Relaxed structures from a DFT study of the reaction PH3(g) + H* → PH2* + H2(g) (exchange with a surface group; the two bonds swap partners) at a surface Ge atom on H-covered Ge(111)

They can include metastable forms and reference structures, such as a clean host or a free molecule. Learned potentials proposed many of the starting structures, and made any amorphous part.

A slab (Ge72H21P), relaxed in r2SCAN+rVV10 with the first 27 atoms held:
94
Lattice="12.0007 0 0 -6.0004 10.3929 0 0 0 30" pbc="T T F"
H 0 0 6
H 4 0 6
H 8.001 0 6
H -2 3.464 6
H 2 3.464 6
H 6 3.464 6
H -4 6.929 6
H 0 6.929 6
H 4 6.929 6
Ge 0 0 7.54
Ge 4 0 7.54
Ge 8.001 0 7.54
Ge -2 3.464 7.54
Ge 2 3.464 7.54
Ge 6 3.464 7.54
Ge -4 6.929 7.54
Ge 0 6.929 7.54
Ge 4 6.929 7.54
Ge 0 2.309 8.357
Ge 4 2.309 8.357
Ge 8.001 2.309 8.357
Ge -2 5.774 8.357
Ge 2 5.774 8.357
Ge 6 5.774 8.357
Ge -4 9.238 8.357
Ge 0 9.238 8.357
Ge 4 9.238 8.357
Ge 0.002 2.308 10.794
Ge 4.005 2.31 10.794
Ge 8.003 2.308 10.794
Ge -1.998 5.772 10.794
Ge 2.003 5.773 10.795
Ge 6.004 5.772 10.793
Ge -3.998 9.234 10.794
Ge 0.004 9.236 10.796
Ge 4.003 9.236 10.795
Ge 2.006 1.152 11.602
Ge 6.006 1.152 11.611
Ge 10.004 1.152 11.611
Ge 0.004 4.618 11.611
Ge 4.006 4.619 11.613
Ge 8.005 4.617 11.611
Ge -1.995 8.08 11.611
Ge 2.005 8.081 11.615
Ge 6.003 8.079 11.613
Ge 2.01 1.149 14.043
Ge 6.009 1.151 14.057
Ge 10.006 1.151 14.057
Ge 0.006 4.617 14.057
Ge 4.009 4.619 14.06
Ge 8.007 4.615 14.057
Ge -1.992 8.078 14.057
Ge 2.008 8.079 14.064
Ge 6.005 8.076 14.06
Ge -1.992 3.46 14.874
Ge 2.009 3.455 14.859
Ge 6.009 3.46 14.875
Ge -3.992 6.923 14.876
Ge 0.009 6.924 14.881
Ge 4.007 6.925 14.893
Ge -5.988 10.39 14.859
Ge -1.992 10.388 14.867
Ge 2.009 10.388 14.882
Ge -1.989 3.458 17.315
Ge 2.012 3.451 17.295
Ge 6.011 3.458 17.317
Ge -3.99 6.923 17.317
Ge 0.009 6.925 17.325
Ge 4.008 6.925 17.343
Ge -5.983 10.39 17.295
Ge -1.987 10.385 17.305
Ge 2.008 10.387 17.325
Ge 0.016 2.301 18.087
Ge 4.01 2.3 18.089
Ge 8.013 2.304 18.101
Ge 2.004 5.75 18.095
Ge -1.989 5.766 18.101
Ge 6.015 5.766 18.106
Ge -3.987 9.235 18.089
Ge 0.007 9.234 18.107
Ge 4.024 9.247 18.095
H 0.026 2.295 19.629
H 4.004 2.298 19.632
H 8.016 2.307 19.644
H 1.986 5.683 19.635
H -1.989 5.762 19.644
H 6.029 5.757 19.649
H -3.989 9.241 19.632
H -0.016 9.248 19.645
H 4.073 9.296 19.635
H 3.709 7.097 21.258
P 2.514 7.786 21.592
H 2.13 6.813 22.553
H 3.161 8.6 22.559

A slab (Ge72H21P), relaxed in r2SCAN+rVV10 with the first 27 atoms held:
94
Lattice="12.0007 0 0 -6.0004 10.3929 0 0 0 30" pbc="T T F"
H 0 0 6
H 4 0 6
H 8.001 0 6
H -2 3.464 6
H 2 3.464 6
H 6 3.464 6
H -4 6.929 6
H 0 6.929 6
H 4 6.929 6
Ge 0 0 7.54
Ge 4 0 7.54
Ge 8.001 0 7.54
Ge -2 3.464 7.54
Ge 2 3.464 7.54
Ge 6 3.464 7.54
Ge -4 6.929 7.54
Ge 0 6.929 7.54
Ge 4 6.929 7.54
Ge 0 2.309 8.357
Ge 4 2.309 8.357
Ge 8.001 2.309 8.357
Ge -2 5.774 8.357
Ge 2 5.774 8.357
Ge 6 5.774 8.357
Ge -4 9.238 8.357
Ge 0 9.238 8.357
Ge 4 9.238 8.357
Ge 0.003 2.308 10.794
Ge 4.004 2.309 10.794
Ge 8.004 2.309 10.794
Ge -1.996 5.772 10.794
Ge 2.004 5.773 10.794
Ge 6.003 5.773 10.795
Ge -3.997 9.239 10.794
Ge 0.003 9.237 10.794
Ge 4.004 9.237 10.794
Ge 2.005 1.155 11.613
Ge 6.006 1.153 11.61
Ge 10.006 1.153 11.611
Ge 0.007 4.616 11.612
Ge 4.004 4.617 11.613
Ge 8.006 4.617 11.61
Ge -1.997 8.081 11.607
Ge 2.005 8.082 11.61
Ge 6.006 8.082 11.61
Ge 2.008 1.155 14.06
Ge 6.009 1.152 14.055
Ge 10.009 1.152 14.057
Ge 0.01 4.614 14.059
Ge 4.007 4.615 14.06
Ge 8.009 4.616 14.056
Ge -1.995 8.079 14.05
Ge 2.008 8.081 14.055
Ge 6.009 8.081 14.056
Ge -1.99 3.46 14.874
Ge 2.011 3.461 14.89
Ge 6.011 3.46 14.872
Ge -3.991 6.924 14.874
Ge 0.007 6.926 14.865
Ge 4.011 6.926 14.872
Ge -5.99 10.389 14.873
Ge -1.99 10.387 14.866
Ge 2.01 10.389 14.874
Ge -1.988 3.46 17.315
Ge 2.016 3.46 17.338
Ge 6.015 3.458 17.313
Ge -3.988 6.923 17.316
Ge 0.008 6.927 17.302
Ge 4.013 6.927 17.312
Ge -5.988 10.388 17.314
Ge -1.988 10.384 17.304
Ge 2.012 10.388 17.315
Ge 0.01 2.302 18.102
Ge 4.023 2.293 18.096
Ge 8.015 2.304 18.098
Ge -1.985 5.769 18.096
Ge 2.009 5.782 18.092
Ge 6.012 5.767 18.095
Ge -3.985 9.233 18.095
Ge 0.012 9.231 18.093
Ge 4.014 9.234 18.098
H -0.006 2.288 19.645
H 4.051 2.263 19.636
H 8.015 2.303 19.64
H -1.976 5.77 19.638
H 1.993 5.829 19.633
H 6.016 5.767 19.638
H -3.979 9.236 19.638
H 0.009 9.226 19.635
H 4.017 9.23 19.64
H 2.022 3.434 20.921
H 3.768 4.471 21.248
P 2.589 4.184 21.984
H 3.159 3.032 22.589

A slab (Ge72H19P), relaxed in r2SCAN+rVV10 with the first 27 atoms held:
92
Lattice="12.0007 0 0 -6.0004 10.3929 0 0 0 30" pbc="T T F"
H 0 0 6
H 4 0 6
H 8.001 0 6
H -2 3.464 6
H 2 3.464 6
H 6 3.464 6
H -4 6.929 6
H 0 6.929 6
H 4 6.929 6
Ge 0 0 7.54
Ge 4 0 7.54
Ge 8.001 0 7.54
Ge -2 3.464 7.54
Ge 2 3.464 7.54
Ge 6 3.464 7.54
Ge -4 6.929 7.54
Ge 0 6.929 7.54
Ge 4 6.929 7.54
Ge 0 2.309 8.357
Ge 4 2.309 8.357
Ge 8.001 2.309 8.357
Ge -2 5.774 8.357
Ge 2 5.774 8.357
Ge 6 5.774 8.357
Ge -4 9.238 8.357
Ge 0 9.238 8.357
Ge 4 9.238 8.357
Ge 0.002 2.308 10.794
Ge 4.003 2.308 10.795
Ge 8.003 2.308 10.795
Ge -1.998 5.772 10.794
Ge 2.003 5.772 10.795
Ge 6.003 5.772 10.795
Ge -3.999 9.237 10.793
Ge 0.002 9.237 10.795
Ge 4.003 9.237 10.795
Ge 2.004 1.152 11.61
Ge 6.005 1.153 11.612
Ge 10.005 1.153 11.612
Ge 0.004 4.617 11.611
Ge 4.005 4.617 11.611
Ge 8.005 4.617 11.612
Ge -1.997 8.081 11.609
Ge 2.004 8.081 11.611
Ge 6.004 8.081 11.612
Ge 2.006 1.15 14.056
Ge 6.007 1.151 14.058
Ge 10.007 1.151 14.059
Ge 0.006 4.616 14.057
Ge 4.008 4.615 14.057
Ge 8.007 4.615 14.059
Ge -1.996 8.08 14.053
Ge 2.006 8.079 14.058
Ge 6.007 8.08 14.058
Ge -1.991 3.46 14.877
Ge 2.008 3.459 14.87
Ge 6.009 3.46 14.878
Ge -3.992 6.924 14.875
Ge 0.005 6.926 14.87
Ge 4.008 6.924 14.875
Ge -5.993 10.388 14.877
Ge -1.992 10.388 14.873
Ge 2.008 10.388 14.876
Ge -1.988 3.459 17.319
Ge 2.015 3.458 17.31
Ge 6.012 3.458 17.32
Ge -3.989 6.922 17.317
Ge 0.012 6.923 17.312
Ge 4.014 6.919 17.316
Ge -5.989 10.386 17.32
Ge -1.991 10.387 17.313
Ge 2.011 10.387 17.317
Ge 0.016 2.304 18.1
Ge 4.013 2.301 18.1
Ge 8.014 2.302 18.101
Ge -1.986 5.769 18.099
Ge 2.013 5.766 18.108
Ge 6.015 5.766 18.105
Ge -3.987 9.23 18.1
Ge 0.011 9.231 18.097
Ge 4.011 9.229 18.1
H 0.02 2.305 19.643
H 4.013 2.292 19.641
H 8.017 2.3 19.643
H -1.987 5.769 19.642
H 6.021 5.767 19.647
H -3.982 9.23 19.642
H 0.008 9.239 19.64
H 4.014 9.23 19.643
P 2.131 5.698 20.446
H 0.832 5.134 20.58
H 1.648 7.027 20.599
